Relaxed structures from a DFT study of an O vacancy in amorphous In-Ga-Zn oxide (In:Ga:Zn = 1:2:1)

They can include metastable forms and reference structures, such as a clean host or a free molecule. Learned potentials proposed many of the starting structures, and made any amorphous part.

A periodic cell (Ga36In18O98Zn18), relaxed in HSE06:
170
Lattice="12.8322 0 0 0 12.8322 0 0 0 12.8322" pbc="T T T"
Zn 7.545 1.504 0.013
Ga 2.201 12.148 0.037
Zn 2.099 2.308 0.051
O 6.756 8.013 0.143
O 11.825 9.072 0.342
O 9.465 7.042 0.399
O 8.738 10.187 0.433
O 10.602 12.455 0.619
O 4.526 0.163 0.727
O 5.859 10.367 0.704
O 12.386 6.288 0.781
O 4.289 8.099 0.834
O 7.73 12.568 0.809
Ga 10.13 2.775 0.878
O 6.339 2.725 0.956
O 4.303 5.298 1.009
O 1.518 3.686 1.149
O 1.595 7.741 1.235
O 2.916 10.771 1.181
O 1.607 0.631 1.445
Ga 7.362 9.395 1.37
In 12.422 0.078 1.485
O 11.739 2.175 1.499
O 7.276 5.548 1.517
Ga 4.609 11.361 1.607
Ga 9.225 11.719 1.656
In 5.578 6.821 1.931
Zn 5.061 1.608 1.971
Ga 2.236 9.288 2.038
Ga 7.233 3.833 2.12
Ga 11.821 9.476 2.128
Ga 0.061 3.434 2.194
Zn 3.164 4.255 2.217
Zn 8.833 6.582 2.228
O 8.931 3.018 2.296
In 0.291 6.554 2.733
O 7.366 8.055 2.703
O 10.558 10.704 2.721
O 3.709 2.548 2.906
O 0.655 9.88 2.86
O 7.627 10.625 2.938
Zn 2.215 1.363 3.14
O 11.508 7.924 3.082
O 8.892 0.167 3.16
O 12.111 4.755 3.16
O 2.054 5.38 3.422
O 4.807 11.13 3.427
O 3.24 8.742 3.495
O 12.041 12.816 3.56
O 5.936 0.803 3.679
Ga 9.137 1.869 3.779
O 0.668 2.53 3.818
O 6.505 3.769 3.784
O 4.861 6.193 3.785
Ga 7.276 12.279 3.785
O 9.552 6.04 3.906
Ga 7.603 9.199 4.191
Zn 3.024 6.908 4.301
Ga 11.012 11.455 4.421
Ga 10.39 7.576 4.486
Ga 12.169 1.46 4.629
O 10.638 2.495 4.638
Zn 10.712 4.584 4.598
Ga 4.401 9.57 4.628
O 2.365 0.332 4.769
Zn 0.624 9.301 4.802
Ga 5.868 5.16 4.886
O 0.922 7.33 4.889
In 4.317 12.589 4.877
Ga 6.169 2.218 5.038
In 1.317 4.227 5.011
O 9.15 8.839 5.017
O 7.994 1.947 5.224
O 6.108 9.067 5.235
O 11.908 10.255 5.494
O 7.404 11.762 5.511
O 12.455 4.939 5.972
O 3.857 7.968 5.968
O 4.14 10.808 5.984
O 5.598 3.723 6.072
O 6.629 6.37 6.066
O 11.131 7.438 6.147
O 5.068 1.092 6.236
O 12.653 0.943 6.312
O 2.767 5.321 6.326
Ga 1.679 0.908 6.415
O 2.054 2.742 6.425
In 9.419 12.111 6.368
O 9.527 4.418 6.491
Ga 12.794 6.749 6.481
O 1.407 9.73 6.646
Zn 9.08 2.582 6.72
Ga 5.591 7.763 6.731
Zn 9.796 8.803 6.929
Zn 6.832 10.652 6.974
Zn 8.233 5.777 7.053
Ga 2.845 7.006 7.21
Ga 2.815 10.675 7.234
Ga 2.852 3.939 7.533
Zn 11.194 4.501 7.475
O 2.398 12.455 7.521
In 12.554 10.331 7.637
O 8.756 10.458 7.593
O 9.352 0.978 7.746
Ga 5.94 3.607 7.878
O 1.175 7.051 7.902
Ga 5.232 0.622 8.035
O 8.757 7.402 8.031
O 6.302 8.966 8.029
O 11.123 11.777 8.049
O 4.409 6.896 8.212
In 11.618 0.883 8.335
O 6.105 11.88 8.329
O 6.541 1.926 8.355
O 7.154 4.803 8.445
O 11.606 2.968 8.534
O 11.134 9.065 8.522
O 4.281 3.659 8.592
O 11.712 5.981 8.564
O 0.855 1.318 8.944
O 3.394 10.001 8.855
O 1.799 4.257 9.104
Ga 7.583 8.26 9.226
Zn 5.236 10.444 9.277
O 4.056 0.716 9.447
Ga 0.453 2.995 9.414
In 9.867 10.622 9.377
In 8.023 1.061 9.515
In 10.376 7.272 9.498
O 0.707 11.089 9.566
In 2.131 12.687 9.693
O 8.871 2.944 9.845
In 0.413 5.887 9.933
Ga 4.781 6.978 9.984
Ga 7.944 4.502 10.058
Zn 3.481 4.009 10.334
O 6.563 7.214 10.314
O 8.99 8.87 10.361
O 11.238 1.014 10.497
O 9.148 5.83 10.531
Ga 2.596 9.682 10.537
O 8.813 12.213 10.561
In 10.692 3.047 10.813
O 12.614 3.919 10.836
O 6.124 10.123 10.942
O 3.947 8.391 11.018
O 4.163 5.656 11.064
O 6.579 0.726 11.236
O 11.638 7.016 11.206
O 10.955 10.866 11.168
Ga 12.781 10.672 11.261
O 3.018 11.321 11.275
O 1.017 9.153 11.366
In 4.509 0.963 11.471
O 1.46 6.564 11.523
O 6.953 4.597 11.6
O 2.327 0.851 11.688
Ga 10.326 12.77 11.66
O 3.93 2.942 11.89
In 7.218 11.536 11.94
In 7.773 6.47 12.067
O 9.431 1.756 12.347
Ga 5.294 8.997 12.267
Zn 10.078 9.177 12.277
Zn 5.315 4.18 12.52
Ga 0.263 7.72 12.519
O 10.369 4.233 12.618
Ga 10.894 5.993 12.638
In 3.121 6.664 12.681
O 0.401 11.748 12.681

A periodic cell (Ga36In18O98Zn18), relaxed in r2SCAN:
170
Lattice="12.8322 0 0 0 12.8322 0 0 0 12.8322" pbc="T T T"
Zn 7.542 1.488 0.048
Zn 2.155 2.305 0.09
O 6.78 7.974 0.132
Ga 2.269 12.166 0.052
O 11.862 9.087 0.309
O 9.5 7.073 0.395
O 8.765 10.159 0.404
O 5.885 10.348 0.628
O 10.602 12.471 0.633
O 4.529 0.167 0.68
O 7.717 12.527 0.711
O 12.41 6.304 0.787
O 4.311 8.099 0.819
O 6.357 2.729 0.961
Ga 10.116 2.741 0.964
O 4.342 5.297 1.012
O 1.523 3.733 1.125
O 1.616 7.781 1.221
O 2.962 10.809 1.24
Ga 7.391 9.354 1.347
In 12.476 0.102 1.417
O 1.676 0.696 1.393
O 11.78 2.165 1.477
O 7.337 5.492 1.505
Ga 4.688 11.378 1.583
Ga 9.187 11.713 1.649
In 5.617 6.801 1.938
Zn 5.045 1.626 1.969
Ga 2.27 9.31 2.054
Ga 11.853 9.465 2.098
Ga 0.127 3.366 2.227
Ga 7.32 3.767 2.167
Zn 3.161 4.301 2.212
Zn 8.855 6.566 2.227
O 8.964 2.907 2.396
In 0.339 6.568 2.732
O 7.382 8.009 2.712
O 10.619 10.732 2.681
O 3.681 2.6 2.845
O 0.669 9.859 2.897
O 7.683 10.56 2.859
O 8.673 0.126 3.031
O 11.523 7.925 3.074
Zn 2.298 1.262 3.184
O 12.269 4.725 3.24
O 2.115 5.465 3.422
O 5.087 11.199 3.392
O 3.324 8.802 3.486
O 12.434 12.777 3.513
O 5.923 0.871 3.623
Ga 7.055 12.188 3.704
O 6.552 3.761 3.814
O 4.878 6.213 3.803
O 0.75 2.44 3.853
O 9.6 6.016 3.889
Ga 9.242 1.59 3.961
Ga 7.629 9.211 4.181
Zn 3.071 6.971 4.33
Ga 11.27 11.5 4.252
O 10.723 2.571 4.52
Zn 10.709 4.536 4.52
Ga 10.409 7.565 4.486
Ga 4.487 9.71 4.558
Ga 12.136 1.38 4.679
In 3.872 12.793 4.715
Zn 0.561 9.274 4.836
Ga 5.864 5.131 4.883
Ga 6.168 2.163 5.018
In 1.274 4.25 4.952
O 0.917 7.342 4.953
O 9.16 8.821 5.019
O 10.344 0.057 5.065
O 7.992 1.847 5.326
O 6.124 9.101 5.258
O 7.495 11.592 5.4
O 11.82 10.305 5.495
O 4.071 10.931 5.873
O 12.451 4.933 6.015
O 3.828 8.025 5.998
O 5.037 1.008 6.147
O 5.543 3.689 6.057
O 6.613 6.366 6.061
O 11.128 7.473 6.16
O 2.725 5.372 6.306
O 12.61 0.975 6.414
O 2.091 2.781 6.44
O 9.473 4.433 6.514
Ga 12.762 6.734 6.552
O 1.347 9.775 6.635
In 9.16 12.174 6.574
Ga 5.552 7.731 6.729
Zn 8.911 2.66 6.822
Zn 9.771 8.802 6.929
Zn 6.725 10.564 6.864
Ga 1.471 1.176 7.04
Zn 8.207 5.806 7.056
Ga 2.812 7.048 7.212
Ga 2.799 10.695 7.158
Ga 2.849 4.033 7.538
Zn 11.15 4.49 7.457
O 2.389 12.492 7.463
O 8.665 10.399 7.625
In 12.499 10.406 7.635
O 9.264 1.05 7.839
Ga 5.209 0.574 7.928
Ga 5.892 3.592 7.859
O 1.167 7.093 7.966
O 8.723 7.418 8.046
O 6.239 8.931 8.038
O 10.971 11.806 7.978
O 4.386 6.834 8.202
O 6.115 11.842 8.242
O 6.507 1.905 8.293
In 11.45 0.915 8.367
O 7.119 4.791 8.418
O 11.604 2.982 8.541
O 11.705 6.003 8.51
O 11.118 9.086 8.524
O 4.248 3.664 8.615
O 3.352 10.068 8.824
O 0.95 1.392 8.887
O 1.775 4.293 9.119
Zn 5.226 10.435 9.224
Ga 7.541 8.283 9.256
O 4.077 0.665 9.399
In 9.831 10.6 9.409
Ga 0.414 3.047 9.451
In 10.352 7.261 9.495
O 0.588 11.226 9.53
In 7.935 1.1 9.578
In 2.175 12.621 9.715
O 8.865 2.958 9.826
In 0.423 5.954 9.901
Ga 7.917 4.508 10.027
Ga 4.798 6.914 9.966
O 6.578 7.146 10.314
Zn 3.45 3.996 10.361
O 8.982 8.843 10.393
O 11.271 1.037 10.519
O 9.177 5.776 10.537
Ga 2.637 9.634 10.535
O 8.819 12.225 10.54
O 6.176 10.033 10.845
In 10.64 3.082 10.893
O 12.569 3.964 10.865
O 3.972 8.362 10.977
O 4.165 5.627 11.074
O 6.577 0.733 11.225
O 11.641 7.014 11.201
Ga 12.775 10.691 11.248
O 10.95 10.884 11.179
O 1.003 9.157 11.271
O 3.048 11.275 11.287
In 4.517 0.974 11.437
O 1.476 6.582 11.521
O 2.332 0.846 11.64
O 6.946 4.545 11.582
Ga 10.317 12.781 11.671
O 3.925 2.94 11.912
In 7.227 11.474 11.877
In 7.798 6.394 12.105
Ga 5.321 8.954 12.234
Zn 10.079 9.099 12.293
O 9.434 1.768 12.354
Ga 0.282 7.731 12.504
Zn 5.344 4.14 12.563
O 10.33 4.242 12.715
Ga 10.921 5.979 12.656
In 3.136 6.645 12.694
O 0.464 11.717 12.685

A periodic cell (Ga36In18O98Zn18), relaxed in HSE06:
170
Lattice="12.8322 0 0 0 12.8322 0 0 0 12.8322" pbc="T T T"
Ga 2.252 12.156 0.043
Zn 7.554 1.48 0.051
Zn 2.183 2.289 0.118
O 6.787 7.987 0.125
O 11.859 9.089 0.32
O 9.488 7.059 0.399
O 8.768 10.152 0.425
O 5.878 10.344 0.646
O 10.61 12.469 0.624
O 4.552 0.165 0.678
O 7.733 12.514 0.697
O 12.408 6.322 0.793
O 4.324 8.073 0.802
O 6.378 2.726 0.97
Ga 10.123 2.751 0.976
O 4.324 5.301 0.998
O 1.51 3.727 1.119
O 1.617 7.791 1.221
O 2.959 10.807 1.23
In 12.471 0.11 1.413
O 1.666 0.678 1.391
Ga 7.38 9.363 1.353
O 11.781 2.166 1.486
O 7.314 5.486 1.524
Ga 4.68 11.381 1.583
Ga 9.197 11.71 1.639
In 5.603 6.785 1.933
Zn 5.069 1.616 1.98
Ga 2.262 9.318 2.059
Ga 11.857 9.466 2.106
Ga 0.13 3.366 2.23
Ga 7.323 3.763 2.183
Zn 3.144 4.305 2.201
Zn 8.825 6.566 2.229
O 8.969 2.908 2.401
In 0.338 6.564 2.73
O 7.357 8.007 2.704
O 10.626 10.736 2.679
O 3.667 2.59 2.786
O 0.67 9.877 2.895
O 7.674 10.548 2.88
O 8.677 0.118 3.02
O 11.544 7.933 3.089
Zn 2.301 1.257 3.18
O 12.263 4.728 3.223
O 2.102 5.456 3.431
O 5.076 11.209 3.39
O 3.34 8.806 3.47
O 12.415 12.789 3.504
O 5.94 0.865 3.636
Ga 7.07 12.182 3.715
O 6.549 3.75 3.823
O 4.88 6.189 3.793
O 0.753 2.451 3.86
O 9.614 6.024 3.875
Ga 9.251 1.571 3.962
Ga 7.62 9.184 4.177
Ga 11.262 11.51 4.25
Zn 3.079 6.976 4.318
O 10.727 2.559 4.516
Zn 10.706 4.527 4.495
Ga 10.418 7.561 4.486
Ga 4.487 9.727 4.542
Ga 12.149 1.387 4.677
In 3.877 12.798 4.735
Zn 0.555 9.3 4.837
Ga 5.86 5.118 4.886
O 0.935 7.366 4.923
Ga 6.183 2.15 5.03
In 1.288 4.243 4.96
O 9.146 8.79 5.018
O 10.328 0.052 5.066
O 8.006 1.852 5.322
O 6.115 9.107 5.253
O 7.501 11.62 5.418
O 11.806 10.321 5.496
O 4.029 10.924 5.855
O 12.482 4.954 6.005
O 3.827 8.003 5.994
O 5.567 3.676 6.065
O 6.601 6.357 6.061
O 11.157 7.479 6.15
O 5.045 1.004 6.161
O 2.733 5.351 6.314
O 12.611 0.959 6.408
O 2.075 2.774 6.454
O 9.494 4.438 6.515
Ga 12.802 6.755 6.501
O 1.321 9.809 6.642
In 9.162 12.185 6.583
Ga 5.547 7.73 6.722
Zn 8.943 2.662 6.802
Zn 9.781 8.797 6.925
Zn 6.74 10.562 6.864
Ga 1.461 1.166 7.049
Zn 8.2 5.79 7.054
Ga 2.823 7.027 7.211
Ga 2.785 10.701 7.166
Zn 11.179 4.52 7.448
O 2.402 12.5 7.474
Ga 2.834 4.021 7.551
O 8.682 10.412 7.619
In 12.483 10.416 7.639
O 9.261 1.056 7.846
Ga 5.209 0.559 7.942
Ga 5.892 3.571 7.867
O 1.17 7.08 7.937
O 8.743 7.403 8.039
O 6.256 8.918 8.028
O 10.97 11.817 7.991
O 4.388 6.847 8.206
O 6.081 11.813 8.226
O 6.499 1.888 8.324
In 11.442 0.92 8.369
O 7.133 4.756 8.421
O 11.62 2.974 8.495
O 11.113 9.097 8.524
O 4.246 3.661 8.608
O 11.7 5.995 8.56
O 3.341 10.051 8.819
O 0.946 1.385 8.893
O 1.768 4.285 9.127
Ga 7.557 8.257 9.231
Zn 5.221 10.41 9.223
O 4.082 0.647 9.417
Ga 0.402 3.043 9.431
In 9.826 10.602 9.405
In 10.36 7.268 9.503
O 0.59 11.236 9.524
In 7.949 1.121 9.594
In 2.176 12.628 9.724
O 8.871 2.967 9.868
In 0.411 5.937 9.922
Ga 7.92 4.519 10.04
Ga 4.792 6.933 9.967
O 6.57 7.167 10.306
Zn 3.471 4.001 10.361
O 8.977 8.851 10.369
O 11.253 1.043 10.512
O 9.154 5.808 10.537
Ga 2.624 9.631 10.529
O 8.815 12.231 10.539
O 12.553 3.947 10.846
In 10.644 3.071 10.919
O 6.145 10.07 10.872
O 3.971 8.378 10.977
O 4.141 5.649 11.06
O 6.582 0.736 11.226
O 11.63 7.019 11.215
Ga 12.775 10.702 11.234
O 10.949 10.889 11.164
O 0.989 9.162 11.261
O 3.015 11.269 11.278
In 4.523 0.971 11.443
O 1.466 6.592 11.522
O 2.35 0.839 11.65
O 6.935 4.584 11.582
Ga 10.318 12.774 11.665
O 3.945 2.933 11.904
In 7.219 11.487 11.873
In 7.792 6.42 12.093
Ga 5.323 8.96 12.24
Zn 10.081 9.106 12.305
O 9.448 1.774 12.373
Ga 0.278 7.742 12.508
Zn 5.354 4.129 12.583
O 10.352 4.243 12.72
Ga 10.919 5.988 12.668
In 3.133 6.65 12.681
O 0.448 11.73 12.673
